Relaxed structures from a DFT study of Al on Hf's site paired with one Hf vacancy in Al3Hf (I4/mmm)

They can include metastable forms and reference structures, such as a clean host or a free molecule. Learned potentials proposed many of the starting structures, and made any amorphous part.

A periodic cell (Al82Hf25), relaxed in r2SCAN:
107
Lattice="-11.7659 0 0 0 11.7659 0 5.883 -5.883 -13.2842" pbc="T T T"
Hf -5.872 -5.87 -13.256
Al 3.912 -3.927 -13.27
Hf -1.972 -1.969 -13.253
Hf 1.969 -1.956 -13.281
Al -3.919 0.003 -13.267
Al -3.927 3.914 -13.271
Al -3.919 -3.924 -13.238
Hf -5.876 -1.971 -13.24
Al -1.924 -3.926 -11.053
Al 1.963 -3.922 -11.065
Al 0.013 -1.949 -11.056
Al -1.951 0.002 -11.061
Al 1.965 0.002 -11.068
Al -3.923 1.957 -11.072
Al 0.005 1.958 -11.087
Al 3.916 1.961 -11.083
Al -5.895 3.91 -11.067
Al -1.948 3.906 -11.072
Al 1.958 3.914 -11.086
Al -3.918 5.841 -11.051
Al 0.009 5.866 -11.075
Al 3.912 5.862 -11.068
Al -5.924 -3.919 -11.028
Al 3.91 -1.954 -11.045
Al -3.931 -1.927 -11.03
Al -5.903 -0.004 -11.044
Hf 0.014 -3.921 -8.861
Hf 0.01 0.004 -8.861
Al -1.96 1.947 -8.853
Al -5.887 1.964 -8.863
Al 1.963 1.954 -8.865
Hf -3.914 3.901 -8.864
Hf 0.006 3.905 -8.867
Hf 3.912 3.914 -8.862
Al -1.967 5.885 -8.864
Al 1.956 5.876 -8.855
Al -3.908 7.827 -8.855
Al -1.976 -1.973 -8.846
Hf -7.844 0.004 -8.84
Hf -3.941 0 -8.821
Al -5.865 5.892 -8.844
Hf 3.904 7.839 -8.833
Al -5.886 -1.998 -8.72
Al 1.97 -1.956 -8.737
Al -5.89 3.913 -6.657
Al -1.946 3.912 -6.654
Al -7.853 5.88 -6.65
Al -3.923 5.858 -6.669
Al 0.016 5.873 -6.657
Al -1.917 7.836 -6.662
Al -3.917 -1.935 -6.616
Al 0.023 -1.949 -6.643
Al -5.916 0.034 -6.613
Al -1.943 0.01 -6.637
Al 1.984 0 -6.635
Al -7.854 1.955 -6.637
Al -3.918 1.955 -6.63
Al 0.015 1.953 -6.644
Al 1.954 3.916 -6.647
Al 1.969 7.839 -6.638
Al -5.943 7.857 -6.643
Hf -9.787 -1.96 -4.454
Hf -1.94 -1.972 -4.457
Al -7.834 0.03 -4.466
Hf -5.864 5.866 -4.459
Hf -1.973 5.895 -4.458
Al -7.828 7.823 -4.471
Al -3.967 7.895 -4.492
Al -6.004 -1.933 -4.427
Al -3.946 -0.028 -4.44
Al 0.01 -0.002 -4.43
Hf -5.878 1.987 -4.418
Hf -1.95 1.963 -4.423
Hf 1.949 1.98 -4.418
Al -7.843 3.925 -4.425
Al -3.909 3.917 -4.439
Al -0.011 3.929 -4.423
Hf 1.953 5.861 -4.424
Al 0.016 7.84 -4.438
Al -5.883 7.805 -2.251
Al -3.9 9.804 -2.263
Al -9.813 0.01 -2.222
Al -5.89 0.042 -2.235
Al -1.955 0.009 -2.228
Al -7.858 1.976 -2.212
Al -3.905 1.968 -2.218
Al -0.002 1.965 -2.203
Al -9.815 3.923 -2.198
Al -5.874 3.922 -2.208
Al -1.959 3.922 -2.212
Al -7.855 5.87 -2.225
Al -3.907 5.878 -2.231
Al -0.002 5.882 -2.213
Al -9.809 7.835 -2.233
Al -1.956 7.836 -2.237
Al -7.889 9.813 -2.227
Al 0.004 9.8 -2.218
Hf -7.849 0 -0.002
Al -5.876 1.965 0.001
Al -5.885 5.875 -0.011
Al -1.962 5.884 -0.002
Hf -7.833 7.849 -0.034
Hf -0.001 7.835 -0.005
Hf -3.934 7.855 -0.047
Al -5.89 9.808 -0.045
Al -1.951 9.805 -0.021
Hf -3.932 11.748 -0.034

A periodic cell (Al82Hf25), relaxed in r2SCAN:
107
Lattice="-11.7659 0 0 0 11.7659 0 5.883 -5.883 -13.2842" pbc="T T T"
Hf -1.965 -5.876 -13.274
Al -3.924 -3.929 -13.256
Al 0.001 -3.915 -13.27
Al 3.92 -3.918 -13.276
Hf -5.87 -1.966 -13.256
Hf -1.979 -1.962 -13.255
Hf 1.968 -1.96 -13.276
Hf -5.88 5.883 -13.28
Al -5.92 -3.928 -11.069
Al -1.929 -3.939 -11.073
Al 1.961 -3.92 -11.053
Al -0.003 -1.955 -11.055
Al 3.917 -1.951 -11.052
Al -3.93 -1.918 -11.053
Al -5.902 0.013 -11.065
Al -1.945 0.007 -11.076
Al 1.956 -0.008 -11.073
Al -3.925 1.961 -11.09
Al 0.005 1.958 -11.082
Al 3.909 1.966 -11.084
Al -5.898 3.91 -11.075
Al -1.947 3.912 -11.074
Al 1.953 3.925 -11.08
Al -3.914 5.829 -11.052
Al -0.015 5.87 -11.051
Al 3.92 5.866 -11.058
Al -2.03 -2.003 -8.92
Al -5.91 1.963 -8.869
Al -1.941 1.951 -8.881
Al 1.941 1.951 -8.871
Hf -3.919 3.856 -8.883
Hf 0.002 3.916 -8.864
Hf 3.886 3.911 -8.87
Al -4.008 7.804 -8.928
Hf -0.011 -3.91 -8.828
Al 1.975 -1.965 -8.812
Al -5.886 -1.928 -8.826
Hf -3.928 0.036 -8.836
Hf -0.011 -0.019 -8.846
Hf 3.902 0.015 -8.846
Al -5.877 5.825 -8.829
Al -2.007 5.901 -8.766
Al 1.952 5.891 -8.829
Hf -7.809 7.838 -8.835
Al -7.846 -1.948 -6.652
Al -1.955 0.012 -6.658
Al -5.945 0.122 -6.651
Al -5.921 3.889 -6.667
Al -1.93 3.874 -6.651
Al -3.941 5.707 -6.696
Al -5.815 7.78 -6.673
Al 0.072 -1.96 -6.615
Al -4.109 -1.792 -6.604
Al 1.975 0.011 -6.621
Al 0.025 1.948 -6.631
Al -7.899 1.996 -6.64
Al -3.933 1.963 -6.62
Al 1.934 3.948 -6.631
Al -7.84 5.868 -6.644
Al -0.045 5.923 -6.628
Al 1.995 7.829 -6.625
Hf -2.206 7.983 -6.603
Al 0.04 -0.032 -4.453
Hf -5.845 5.876 -4.455
Al -0.067 7.921 -4.503
Al -2.051 -1.775 -4.4
Al -7.677 -0.136 -4.41
Al -4.197 -0.107 -4.385
Hf -9.77 1.948 -4.424
Hf -1.985 1.888 -4.432
Hf -5.931 2.009 -4.415
Al -3.924 3.884 -4.424
Al 0 3.926 -4.45
Al -7.857 3.955 -4.422
Hf -9.778 5.931 -4.424
Hf -2.014 5.895 -4.442
Al -7.652 7.983 -4.444
Hf -9.738 9.797 -4.421
Al -4.062 8.075 -4.328
Al -9.795 0.014 -2.222
Al -5.913 0.079 -2.185
Al -1.948 0.051 -2.197
Al -7.865 1.988 -2.201
Al -3.929 1.977 -2.221
Al 0.02 1.966 -2.229
Al -9.812 3.937 -2.219
Al -5.891 3.924 -2.201
Al -1.951 3.909 -2.231
Al -7.847 5.881 -2.224
Al -3.918 5.866 -2.222
Al 0.012 5.897 -2.245
Al -9.793 7.832 -2.226
Al -5.881 7.785 -2.211
Al -1.953 7.816 -2.225
Al -7.874 9.809 -2.203
Al -3.931 9.834 -2.195
Al 0.037 9.802 -2.241
Hf -3.921 -0.007 -0.03
Al -9.806 5.899 -0.002
Al -5.878 5.875 -0.015
Al -1.957 5.88 -0.015
Hf -7.824 7.842 -0.024
Hf -3.919 7.857 -0.037
Hf -0.013 7.851 -0.025
Al -9.798 9.793 -0.03
Al -5.891 9.814 -0.033
Al -1.954 9.813 -0.043

A periodic cell (Al82Hf25), relaxed in r2SCAN:
107
Lattice="-11.7659 0 0 0 11.7659 0 5.883 -5.883 -13.2842" pbc="T T T"
Hf 1.958 -5.871 -13.267
Al -3.932 -3.921 -13.269
Al 0.005 -3.921 -13.254
Hf -5.865 -1.953 -13.265
Hf 1.952 -1.967 -13.258
Al 0.005 -0.001 -13.277
Hf -5.876 5.886 -13.268
Hf -1.964 -5.861 -13.233
Hf -1.964 -1.974 -13.245
Al -5.913 -3.918 -11.091
Al -3.933 -1.896 -11.05
Al 0.016 -1.924 -11.057
Al 3.933 -1.943 -11.055
Al -5.899 0.013 -11.066
Al -1.951 0.012 -11.052
Al 3.904 1.946 -11.077
Al -3.925 1.955 -11.087
Al 0.015 1.962 -11.063
Al -5.91 3.887 -11.075
Al -1.956 3.887 -11.066
Al 1.977 3.911 -11.064
Al -3.947 5.8 -11.065
Al 0.011 5.827 -11.067
Al 3.93 5.864 -11.056
Al -1.984 -3.929 -11.049
Al 2.01 -3.913 -11.036
Al 1.972 -0.017 -11.048
Hf -7.752 -3.918 -8.865
Al -1.996 -2.04 -8.923
Hf -3.907 0.046 -8.854
Hf 3.904 -0.018 -8.86
Al -5.913 1.93 -8.86
Hf -3.958 3.842 -8.875
Hf 0.023 3.941 -8.859
Hf 3.909 3.891 -8.852
Al -2.056 5.839 -8.935
Al -0.071 7.735 -8.923
Al -4.06 7.78 -8.935
Al -5.832 -1.927 -8.817
Hf -0.011 -0.017 -8.835
Al 1.952 1.942 -8.825
Al -1.941 1.975 -8.842
Al -5.877 5.817 -8.841
Al 1.994 5.921 -8.84
Al 1.906 -2.052 -8.735
Al -2.227 7.648 -6.869
Al -7.807 -1.93 -6.66
Al -3.865 -1.893 -6.66
Al -1.944 0.123 -6.652
Al -1.952 3.922 -6.683
Al -3.999 5.719 -6.682
Al -7.819 5.861 -6.656
Al 0.003 5.903 -6.69
Al 2.08 7.836 -6.695
Hf -0.228 -2.216 -6.625
Al 1.894 -0.063 -6.633
Al -5.874 0.022 -6.645
Al -7.887 1.922 -6.627
Al -3.928 1.968 -6.618
Al 0.028 1.988 -6.633
Al -5.936 3.853 -6.634
Al 1.976 3.934 -6.64
Al -5.868 7.846 -6.643
Hf -5.854 -1.948 -4.455
Al -0.158 -0.146 -4.475
Hf -5.838 5.911 -4.45
Hf -1.964 5.919 -4.502
Hf 1.927 5.943 -4.457
Al -7.815 7.851 -4.451
Al -3.757 -0.116 -4.418
Al -7.851 -0.003 -4.439
Hf -5.868 1.935 -4.414
Hf 1.929 1.942 -4.414
Hf -1.949 1.998 -4.413
Al -7.851 3.932 -4.418
Al -3.92 3.922 -4.414
Al 0.003 3.95 -4.441
Al -3.755 8.028 -4.441
Hf 1.953 9.793 -4.435
Al -0.127 7.988 -4.138
Al -9.807 0.02 -2.217
Al -5.881 0.02 -2.213
Al -1.954 0.052 -2.207
Al -7.846 1.964 -2.213
Al -3.929 1.968 -2.209
Al 0.01 1.974 -2.212
Al -9.802 3.933 -2.223
Al -5.883 3.919 -2.215
Al -1.962 3.936 -2.215
Al -7.837 5.888 -2.229
Al -3.935 5.88 -2.222
Al 0.01 5.876 -2.209
Al -9.787 7.844 -2.21
Al -5.873 7.844 -2.231
Al -1.998 7.806 -2.186
Al -7.838 9.812 -2.221
Al -3.955 9.828 -2.208
Al 0.042 9.858 -2.16
Al -1.966 9.821 -0.051
Al -1.954 1.972 -0.034
Al -9.8 5.894 0.001
Al -1.967 5.874 -0.014
Hf -7.833 7.837 -0.008
Hf -3.916 7.85 -0.024
Hf -0.016 7.847 -0.019
Al -9.797 9.798 -0.018
Al -5.886 9.807 -0.036

A periodic cell (Al82Hf25), relaxed in r2SCAN:
107
Lattice="-11.7659 0 0 0 11.7659 0 5.883 -5.883 -13.2842" pbc="T T T"
Hf -5.868 -5.87 -13.256
Hf -1.977 -5.87 -13.256
Al 0.004 -3.917 -13.253
Al 3.918 -3.917 -13.255
Al -3.922 0.01 -13.271
Al -3.922 -3.922 -13.204
Hf -5.868 -1.97 -13.243
Hf -1.976 -1.971 -13.243
Al -3.922 3.907 -13.224
Al 1.961 -3.919 -11.073
Al 0.001 -1.951 -11.062
Al 3.921 -1.951 -11.062
Al -5.894 0.006 -11.061
Al -1.95 0.006 -11.061
Al 1.961 0.001 -11.098
Al -3.922 1.959 -11.075
Al 0.007 1.96 -11.097
Al 3.914 1.96 -11.097
Al -5.9 3.915 -11.065
Al -1.945 3.915 -11.065
Al 1.961 3.916 -11.096
Al -0.002 5.865 -11.063
Al 3.924 5.865 -11.064
Al -5.919 -3.924 -11.032
Al -1.926 -3.924 -11.031
Al -3.922 -1.916 -11.036
Al -3.922 5.858 -11.025
Al 1.961 -1.962 -8.892
Al 1.96 1.949 -8.894
Al -5.889 1.966 -8.876
Al -1.955 1.966 -8.875
Hf -3.922 3.909 -8.854
Hf 0.013 3.913 -8.872
Hf 3.908 3.912 -8.872
Al 1.961 5.884 -8.871
Al -3.925 -3.876 -8.832
Al -5.858 -1.972 -8.81
Al -1.987 -1.974 -8.811
Hf -7.84 -0.007 -8.844
Hf -3.922 0.021 -8.842
Hf -0.005 -0.007 -8.844
Al -5.866 5.895 -8.825
Al -1.98 5.897 -8.826
Hf -7.841 7.85 -8.826
Hf -0.003 7.85 -8.826
Al -7.919 -1.954 -6.655
Al 0.076 -1.954 -6.656
Al -5.879 0.019 -6.667
Al -1.964 0.019 -6.666
Al -3.922 1.938 -6.651
Al -5.888 3.902 -6.66
Al -1.955 3.903 -6.66
Al 1.961 3.908 -6.654
Al 1.96 0.033 -6.638
Al -7.842 1.963 -6.645
Al -0.002 1.963 -6.644
Al -7.845 5.853 -6.648
Al -3.922 5.894 -6.636
Al 0.001 5.853 -6.648
Al -5.916 7.829 -6.647
Al -1.928 7.829 -6.647
Al 1.961 7.797 -6.631
Al -3.918 -0.147 -4.584
Hf -5.877 5.843 -4.455
Hf -1.967 5.844 -4.455
Al -6.055 -1.795 -4.365
Al -1.783 -1.806 -4.367
Al -7.895 0.037 -4.449
Al 0.049 0.037 -4.447
Hf -5.871 1.918 -4.428
Hf -1.972 1.921 -4.428
Hf -9.805 1.991 -4.421
Al -7.825 3.904 -4.43
Al -3.922 3.873 -4.449
Al -0.018 3.905 -4.431
Hf -9.803 5.841 -4.426
Al -7.826 7.822 -4.445
Al -0.013 7.818 -4.446
Hf -3.924 8.13 -4.43
Hf 1.96 9.779 -4.426
Al -3.922 5.857 -2.273
Al -5.927 7.813 -2.258
Al -1.917 7.813 -2.259
Al -9.805 0.033 -2.21
Al -5.928 0.088 -2.18
Al -1.916 0.087 -2.182
Al -7.863 1.981 -2.199
Al -3.922 1.961 -2.224
Al 0.019 1.982 -2.199
Al -9.805 3.919 -2.2
Al -5.881 3.906 -2.211
Al -1.963 3.906 -2.211
Al -7.853 5.853 -2.222
Al 0.009 5.854 -2.222
Al -9.805 7.8 -2.228
Al -7.92 9.821 -2.183
Al 0.076 9.82 -2.183
Al -3.922 9.909 -2.187
Hf -3.922 7.861 -0.1
Hf -3.922 -0.016 -0.048
Hf -3.922 3.929 -0.007
Al -5.882 5.874 -0.04
Al -1.962 5.874 -0.04
Hf -7.821 7.842 -0.039
Hf -0.023 7.842 -0.038
Al -5.898 9.818 -0.021
Al -1.946 9.818 -0.022

A periodic cell (Al82Hf25), relaxed in r2SCAN:
107
Lattice="-11.7659 0 0 0 11.7659 0 5.883 -5.883 -13.2842" pbc="T T T"
Hf -5.888 -5.869 -13.26
Al -3.917 -3.929 -13.251
Hf -1.985 -1.956 -13.268
Hf 1.964 -1.963 -13.27
Al -3.93 0.009 -13.261
Al 3.919 -0.006 -13.255
Al 3.921 3.922 -13.267
Al 3.909 -3.922 -13.243
Hf -5.876 -1.975 -13.249
Al -5.877 -3.935 -11.101
Al -1.944 -3.928 -11.087
Al 1.897 -3.913 -11.075
Al -0.015 -1.944 -11.064
Al 3.913 -1.937 -11.063
Al -5.896 0.001 -11.054
Al -1.961 0.009 -11.057
Al 0.012 1.944 -11.071
Al -3.93 1.963 -11.068
Al 3.908 1.952 -11.061
Al -5.903 3.897 -11.071
Al -1.943 3.896 -11.068
Al 1.95 3.905 -11.073
Al -3.915 5.811 -11.088
Al 3.895 5.845 -11.078
Al -0.001 5.862 -11.067
Al -3.929 -1.922 -11.041
Al 1.955 -0.023 -11.048
Al -6.018 6 -8.967
Hf -0.057 -3.917 -8.872
Al -5.945 -2.202 -8.909
Al -2.033 -1.964 -8.852
Hf 0.018 -0.034 -8.862
Al -1.954 1.949 -8.87
Hf -3.94 3.92 -8.876
Hf 0.052 3.915 -8.866
Hf 3.896 3.931 -8.867
Al -1.936 5.821 -8.853
Al 2.075 6.037 -8.882
Al -3.837 7.678 -8.929
Al 2.096 -2.125 -8.776
Hf -7.812 -0.051 -8.821
Hf -3.979 0.006 -8.836
Al 1.978 1.925 -8.835
Al -5.907 1.978 -8.832
Al -5.598 7.681 -6.757
Al -3.946 -1.904 -6.656
Al -0.038 -1.927 -6.661
Al -1.964 0.041 -6.654
Al 0.051 1.937 -6.651
Al -1.9 3.867 -6.664
Al -5.911 3.952 -6.675
Al 1.969 3.951 -6.652
Al -0.004 5.855 -6.667
Al -7.841 5.965 -6.701
Hf -7.655 -2.259 -6.55
Al 2.019 -0.066 -6.638
Al -5.899 0.09 -6.59
Al -7.871 1.987 -6.63
Al -3.923 1.994 -6.635
Al -3.837 5.742 -6.643
Al -1.951 7.827 -6.641
Al 1.796 7.835 -6.644
Hf -1.999 -1.948 -4.461
Al -7.795 -0.046 -4.526
Al -0.003 0.012 -4.454
Al -3.939 0.06 -4.48
Al -7.856 3.96 -4.478
Hf -5.887 5.909 -4.479
Al -3.9 7.816 -4.469
Hf -9.796 1.969 -4.419
Hf -5.898 2.023 -4.417
Hf -1.939 1.986 -4.428
Al -3.918 3.932 -4.408
Al 0.029 3.935 -4.419
Hf -9.787 5.928 -4.446
Hf -1.945 5.859 -4.445
Al -0.031 7.843 -4.438
Al -5.767 9.81 -4.357
Hf 1.934 9.801 -4.425
Al -7.804 7.925 -4.128
Al -9.805 0.027 -2.23
Al -5.89 0.049 -2.242
Al -1.967 0.029 -2.229
Al -7.856 1.98 -2.224
Al -3.917 1.977 -2.219
Al 0.004 1.968 -2.212
Al -9.807 3.931 -2.216
Al -5.888 3.935 -2.216
Al -1.954 3.918 -2.202
Al -7.862 5.867 -2.204
Al -3.905 5.872 -2.225
Al -0.001 5.883 -2.214
Al -9.838 7.842 -2.204
Al -5.847 7.808 -2.205
Al -1.962 7.832 -2.231
Al -3.88 9.818 -2.213
Al -0.02 9.817 -2.222
Al -7.888 9.859 -2.179
Hf -3.93 0.003 -0.013
Al -5.89 1.974 0.001
Al -5.885 5.872 -0.001
Hf -3.933 7.845 -0.035
Hf -0.011 7.839 -0.008
Hf -7.834 7.852 -0.018
Al -9.819 9.801 -0.014
Al -5.881 9.814 -0.016
Hf -7.847 11.762 -0.005

A periodic cell (Al82Hf25), relaxed in r2SCAN:
107
Lattice="-11.7659 0 0 0 11.7659 0 5.883 -5.883 -13.2842" pbc="T T T"
Al -3.929 -3.928 -13.267
Al 0.014 -3.934 -13.272
Hf -5.867 -1.969 -13.258
Hf 1.938 -1.96 -13.253
Al -3.919 -0.006 -13.272
Al -0.007 0.008 -13.275
Al 3.928 -0.017 -13.272
Hf -1.952 -1.982 -13.241
Hf -1.958 5.899 -13.243
Al -1.939 -3.962 -11.068
Al -5.926 -3.918 -11.053
Al 1.99 -3.934 -11.072
Al -3.951 -1.921 -11.065
Al 1.969 0.013 -11.052
Al 3.934 1.941 -11.072
Al -3.928 1.956 -11.057
Al -0.001 1.956 -11.069
Al -5.897 3.899 -11.061
Al -1.965 3.898 -11.063
Al 1.982 3.882 -11.069
Al -3.943 5.821 -11.079
Al 0.033 5.805 -11.072
Al 3.924 5.855 -11.052
Al 0.012 -1.911 -11.044
Al 3.926 -1.944 -11.043
Al -5.885 -0.01 -11.043
Al -1.975 0.011 -11.05
Al -1.96 -2.081 -9.011
Al -3.939 7.749 -8.991
Hf 3.871 -3.916 -8.868
Hf -7.835 3.878 -8.857
Hf -3.934 3.943 -8.865
Hf 0.008 3.895 -8.862
Al 1.967 5.838 -8.859
Al -1.925 5.907 -8.916
Al 0.103 7.79 -8.896
Al 1.923 -1.938 -8.826
Hf -7.823 -0.012 -8.848
Hf -3.888 -0.026 -8.821
Hf -0.04 0.016 -8.83
Al -5.86 1.937 -8.834
Al 1.962 1.937 -8.837
Al -1.976 1.98 -8.82
Al -5.92 5.886 -8.822
Al -5.812 -2.027 -8.662
Al -0.1 -1.996 -6.657
Al 1.968 3.915 -6.652
Al -5.867 3.957 -6.654
Al -1.978 3.962 -6.657
Al -7.861 5.859 -6.669
Al -0.034 5.875 -6.672
Al -3.85 5.998 -6.71
Al -6.001 7.839 -6.687
Al 1.966 7.839 -6.664
Hf -3.503 -2.465 -6.58
Al -7.888 -1.931 -6.647
Al -5.791 -0.086 -6.632
Al 1.937 0.011 -6.642
Al -1.981 0.07 -6.602
Al -7.809 1.94 -6.637
Al -3.942 1.997 -6.642
Al -0.002 1.988 -6.622
Al -3.857 -0.083 -4.585
Hf 1.911 -1.962 -4.461
Al 0.003 0.067 -4.483
Al -3.934 3.948 -4.466
Hf -5.844 5.948 -4.463
Hf -1.98 5.892 -4.454
Hf 1.947 5.882 -4.459
Al -7.873 7.846 -4.454
Al -0.033 7.835 -4.5
Hf -5.875 9.772 -4.452
Al -7.835 -0.013 -4.444
Hf -9.772 1.985 -4.424
Hf -5.868 1.956 -4.427
Hf -1.977 2.007 -4.415
Al -7.816 3.949 -4.438
Al -0.002 3.931 -4.424
Al -1.812 9.837 -4.304
Al -3.844 7.921 -4.085
Al -9.8 0.023 -2.229
Al -5.878 0.013 -2.232
Al -1.964 0.047 -2.229
Al -7.833 1.966 -2.213
Al -3.935 1.97 -2.223
Al 0.015 1.974 -2.224
Al -9.792 3.922 -2.208
Al -5.885 3.933 -2.219
Al -1.962 3.932 -2.212
Al -7.842 5.885 -2.224
Al -3.927 5.86 -2.2
Al 0.015 5.863 -2.223
Al -9.812 7.829 -2.236
Al -5.911 7.845 -2.203
Al -1.904 7.792 -2.183
Al -7.853 9.807 -2.228
Al 0.049 9.816 -2.201
Al -3.961 9.863 -2.172
Hf -0.001 0.001 -0.002
Al -1.966 1.974 -0.016
Hf -7.851 7.838 -0.007
Hf -3.906 7.844 -0.018
Hf -0.004 7.842 -0.024
Al -9.797 9.8 -0.007
Al -5.887 9.798 -0.003
Al -1.952 9.809 -0.013
Hf -3.917 11.759 0

A periodic cell (Al82Hf25), relaxed in r2SCAN:
107
Lattice="-11.7659 0 0 0 11.7659 0 5.883 -5.883 -13.2842" pbc="T T T"
Hf -5.87 -5.872 -13.262
Hf -1.972 -5.877 -13.272
Al -3.925 -3.92 -13.263
Al 3.913 -3.928 -13.275
Hf -1.973 -1.973 -13.264
Hf 1.966 -1.949 -13.26
Al -3.92 0.008 -13.266
Al 3.922 -0.005 -13.259
Hf 1.968 1.95 -13.268
Hf 5.863 1.952 -13.262
Hf -5.885 -1.964 -13.222
Al -1.924 -3.93 -11.065
Al 1.95 -3.929 -11.053
Al -0.013 -1.956 -11.055
Al -1.956 0.017 -11.067
Al 1.915 0.007 -11.055
Al -3.917 1.978 -11.068
Al -0.005 1.973 -11.072
Al -5.888 3.923 -11.054
Al -1.953 3.917 -11.067
Al 1.95 3.923 -11.065
Al -3.918 5.837 -11.061
Al 0 5.87 -11.064
Al 3.907 5.871 -11.063
Al -5.915 -3.935 -11.031
Al 3.908 -1.992 -11.04
Al -3.91 -1.932 -11.038
Al -5.855 0.013 -11.041
Al 3.914 1.994 -11.05
Al -1.989 -1.969 -8.85
Al -7.83 -0.068 -8.858
Hf -3.905 0.033 -8.859
Hf -0.02 0.012 -8.86
Al -5.913 1.949 -8.86
Al 1.992 1.929 -8.853
Al -1.958 1.973 -8.853
Hf -3.92 3.919 -8.858
Hf 0.005 3.911 -8.857
Hf 3.913 3.942 -8.858
Al -5.875 5.903 -8.852
Al -3.866 7.776 -8.863
Hf -0.012 7.843 -8.855
Al -5.831 -1.998 -8.814
Al 1.943 -1.933 -8.827
Al -1.956 5.869 -8.843
Al 1.947 5.883 -8.847
Hf 3.895 7.842 -8.836
Al 0.016 -1.952 -6.654
Al -3.922 -1.925 -6.658
Al -5.864 0.002 -6.674
Al 1.944 -0.021 -6.669
Al -7.849 1.991 -6.677
Al -3.926 1.968 -6.651
Al -5.888 3.926 -6.665
Al -3.926 5.849 -6.656
Al -7.857 5.885 -6.66
Al -1.917 7.835 -6.651
Al -5.933 7.864 -6.682
Al 1.955 7.857 -6.651
Al -1.952 0.016 -6.647
Al 0.009 1.96 -6.647
Al -1.949 3.913 -6.645
Al 1.954 3.924 -6.648
Al 0.014 5.879 -6.644
Al -7.837 -0.039 -4.561
Hf -5.869 -1.973 -4.474
Hf 1.96 -1.96 -4.45
Hf -9.785 1.941 -4.452
Hf -5.908 1.949 -4.455
Hf -5.876 5.896 -4.454
Al -3.921 7.84 -4.46
Al -7.853 7.852 -4.542
Hf -1.971 9.793 -4.452
Al -3.918 0.009 -4.446
Al -0.007 -0.003 -4.423
Hf -1.956 1.969 -4.416
Al -7.844 3.93 -4.429
Al -3.933 3.911 -4.433
Al 0.008 3.917 -4.416
Hf -9.806 5.88 -4.419
Hf -1.97 5.882 -4.445
Al 0.005 7.84 -4.429
Al -9.797 -0.008 -2.226
Al -5.892 -0.007 -2.237
Al -1.964 0.005 -2.213
Al -7.848 1.95 -2.221
Al -3.925 1.961 -2.215
Al 0.002 1.959 -2.204
Al -9.802 3.921 -2.204
Al -5.888 3.922 -2.214
Al -1.964 3.92 -2.204
Al -7.847 5.889 -2.22
Al -3.923 5.881 -2.212
Al -0.001 5.883 -2.201
Al -9.805 7.845 -2.221
Al -5.884 7.846 -2.233
Al -1.965 7.84 -2.214
Al -7.846 9.803 -2.232
Al -3.919 9.804 -2.22
Al -0.007 9.8 -2.211
Hf -3.932 0 -0.007
Al -5.881 1.965 -0.008
Al -5.895 5.881 -0.007
Hf -7.84 7.852 -0.015
Al -9.811 9.795 -0.009
Al -5.884 9.804 -0.023
Al -1.962 9.816 -0.003

A periodic cell (Al82Hf25), relaxed in r2SCAN:
107
Lattice="-11.7659 0 0 0 11.7659 0 5.883 -5.883 -13.2842" pbc="T T T"
Al -3.919 -3.932 -13.28
Al 0.007 -3.943 -13.251
Al 3.922 -3.914 -13.261
Hf -5.861 -1.967 -13.269
Al 3.929 -0.013 -13.261
Hf -1.953 1.967 -13.277
Hf 1.963 1.951 -13.255
Hf -1.967 5.875 -13.265
Hf 1.967 5.881 -13.264
Hf -1.939 -1.969 -13.211
Hf 1.934 -1.957 -13.213
Al -0.003 0.013 -13.249
Al -1.98 -4.001 -11.137
Al -5.919 -3.936 -11.094
Al -3.925 -1.909 -11.104
Al -5.867 0.003 -11.065
Al -2.008 0.049 -11.091
Al -3.938 1.976 -11.076
Al 0.004 2.019 -11.064
Al -5.895 3.9 -11.079
Al -3.959 5.794 -11.104
Al 0.013 5.82 -11.09
Al 3.944 5.862 -11.055
Al 2.018 -3.943 -11.043
Al -0.033 -1.978 -11.004
Al 3.962 -1.957 -11.05
Al 2.015 0.013 -11.017
Al 3.946 1.955 -11.05
Al -1.981 3.922 -11.049
Al 1.991 3.916 -11.033
Al -0.172 0.069 -8.953
Hf -7.784 -3.921 -8.862
Al -2.373 -2.535 -8.936
Al 1.937 -1.944 -8.887
Hf -7.743 -0.047 -8.86
Al -5.861 1.941 -8.851
Al -1.996 2.015 -8.855
Hf -3.962 3.915 -8.855
Al -5.71 6.035 -8.862
Al -2.255 6.066 -8.864
Al -0.012 7.66 -8.919
Al -5.668 -2.143 -8.846
Hf -3.866 -0.032 -8.846
Al 1.965 1.918 -8.832
Hf -7.791 3.936 -8.848
Hf -0.04 3.99 -8.837
Al 2.012 5.888 -8.826
Hf -0.25 -1.97 -6.99
Al -7.8 -1.961 -6.678
Al 1.979 -0.022 -6.723
Al -7.838 1.949 -6.656
Al 2 3.922 -6.652
Al 1.984 7.867 -6.698
Al -3.887 -1.904 -6.619
Al -5.864 0.011 -6.636
Al -2.057 0.156 -6.579
Al -3.96 2.005 -6.622
Al 0.008 2.041 -6.645
Al -5.921 3.91 -6.626
Al -1.998 3.93 -6.649
Al -3.97 5.8 -6.61
Al 0.005 5.827 -6.627
Al -7.838 5.88 -6.65
Al -2.066 7.718 -6.579
Al -5.894 7.826 -6.624
Al -0.026 0.002 -4.6
Al -0.018 7.845 -4.601
Hf -1.975 -1.964 -4.461
Hf 1.915 -1.954 -4.513
Al -7.849 -0.017 -4.469
Al -7.854 7.859 -4.483
Hf -5.852 -1.967 -4.441
Al -3.926 0.034 -4.405
Hf 1.955 1.946 -4.447
Hf -5.905 1.96 -4.4
Hf -1.957 1.993 -4.411
Al -7.857 3.921 -4.397
Al -3.944 3.918 -4.402
Al 0.014 3.927 -4.392
Hf -5.898 5.884 -4.421
Hf -1.972 5.861 -4.423
Hf 1.956 5.894 -4.439
Al -3.931 7.815 -4.423
Al -9.83 -0.003 -2.242
Al -5.883 -0.001 -2.211
Al -1.942 0.02 -2.223
Al -7.848 1.941 -2.203
Al -3.932 1.959 -2.187
Al 0.008 1.957 -2.211
Al -9.806 3.918 -2.201
Al -5.891 3.917 -2.188
Al -1.965 3.92 -2.185
Al -7.849 5.901 -2.202
Al -3.935 5.883 -2.187
Al 0.009 5.887 -2.21
Al -9.828 7.846 -2.243
Al -5.886 7.842 -2.209
Al -1.944 7.821 -2.221
Al -7.856 9.799 -2.237
Al -3.91 9.8 -2.216
Al -0.002 9.801 -2.243
Al -9.797 5.893 -0.012
Hf -0.005 7.838 -0.017
Al -9.814 9.794 -0.032
Al -5.877 9.805 -0.038
Al -1.956 9.799 -0.032
Hf 0 11.764 0.001
